Relaxed structures: Ag2RuBr6

In Ag2RuBr6, every Ag atom was replaced by Li, Na, Cu or Au. Each began in the structure of Ag2RuBr6, and the atoms and the lattice relaxed within its symmetry.

Li2RuBr6 (R-3), spin-polarized, relaxed in r2SCAN+rVV10:
{"group": "R-3", "cell": {"a": 6.506, "c": 18.022}, "sites": [["Br", "18f", 0.005, 0.6904, 0.0804], ["Li", "6c", 0, 0, 0.3312], ["Ru", "3a", 0, 0, 0]]}

Li2RuBr6 (R-3), spin-polarized, relaxed in rVV10:
{"group": "R-3", "cell": {"a": 6.561, "c": 17.86}, "sites": [["Br", "18f", 0.0061, 0.6885, 0.0825], ["Li", "6c", 0, 0, 0.3304], ["Ru", "3a", 0, 0, 0]]}

Na2RuBr6 (R-3), spin-polarized, relaxed in r2SCAN+rVV10:
{"group": "R-3", "cell": {"a": 6.999, "c": 17.486}, "sites": [["Br", "18f", 0.026, 0.3992, 0.7504], ["Na", "6c", 0, 0, 0.3112], ["Ru", "3a", 0, 0, 0]]}

Cu2RuBr6 (R-3), spin-polarized, relaxed in r2SCAN+rVV10:
{"group": "R-3", "cell": {"a": 6.425, "c": 17.753}, "sites": [["Br", "18f", 0.0016, 0.6793, 0.0791], ["Cu", "6c", 0, 0, 0.3327], ["Ru", "3a", 0, 0, 0]]}

Cu2RuBr6 (R-3), spin-polarized, relaxed in rVV10:
{"group": "R-3", "cell": {"a": 6.577, "c": 17.502}, "sites": [["Br", "18f", 0.0025, 0.3212, 0.0813], ["Cu", "6c", 0, 0, 0.3324], ["Ru", "3a", 0, 0, 0]]}

Au2RuBr6 (R-3), spin-polarized, unstable to distortion according to a learned potential, relaxed in r2SCAN+rVV10:
{"group": "R-3", "cell": {"a": 6.833, "c": 17.163}, "sites": [["Au", "6c", 0, 0, 0.3283], ["Br", "18f", 0.0088, 0.7047, 0.0826], ["Ru", "3a", 0, 0, 0]]}

Au2RuBr6 (R-3), spin-polarized, unstable to distortion according to a learned potential, relaxed in rVV10 (doubtful):
{"group": "R-3", "cell": {"a": 7.006, "c": 16.711}, "sites": [["Au", "6c", 0, 0, 0.3291], ["Br", "18f", 0.0093, 0.7064, 0.0855], ["Ru", "3a", 0, 0, 0]]}

Au2RuBr6 (R-3), held on the lattice of Ag2RuBr6, spin-polarized, relaxed in r2SCAN+rVV10:
{"group": "R-3", "cell": {"a": 6.836, "c": 17.332}, "sites": [["Au", "6c", 0, 0, 0.3287], ["Br", "18f", 0.008, 0.7045, 0.0819], ["Ru", "3a", 0, 0, 0]]}

Au2RuBr6 (R-3), held on the lattice of Ag2RuBr6, spin-polarized, relaxed in rVV10 (doubtful):
{"group": "R-3", "cell": {"a": 6.967, "c": 17.129}, "sites": [["Au", "6c", 0, 0, 0.3295], ["Br", "18f", 0.0084, 0.7059, 0.0845], ["Ru", "3a", 0, 0, 0]]}
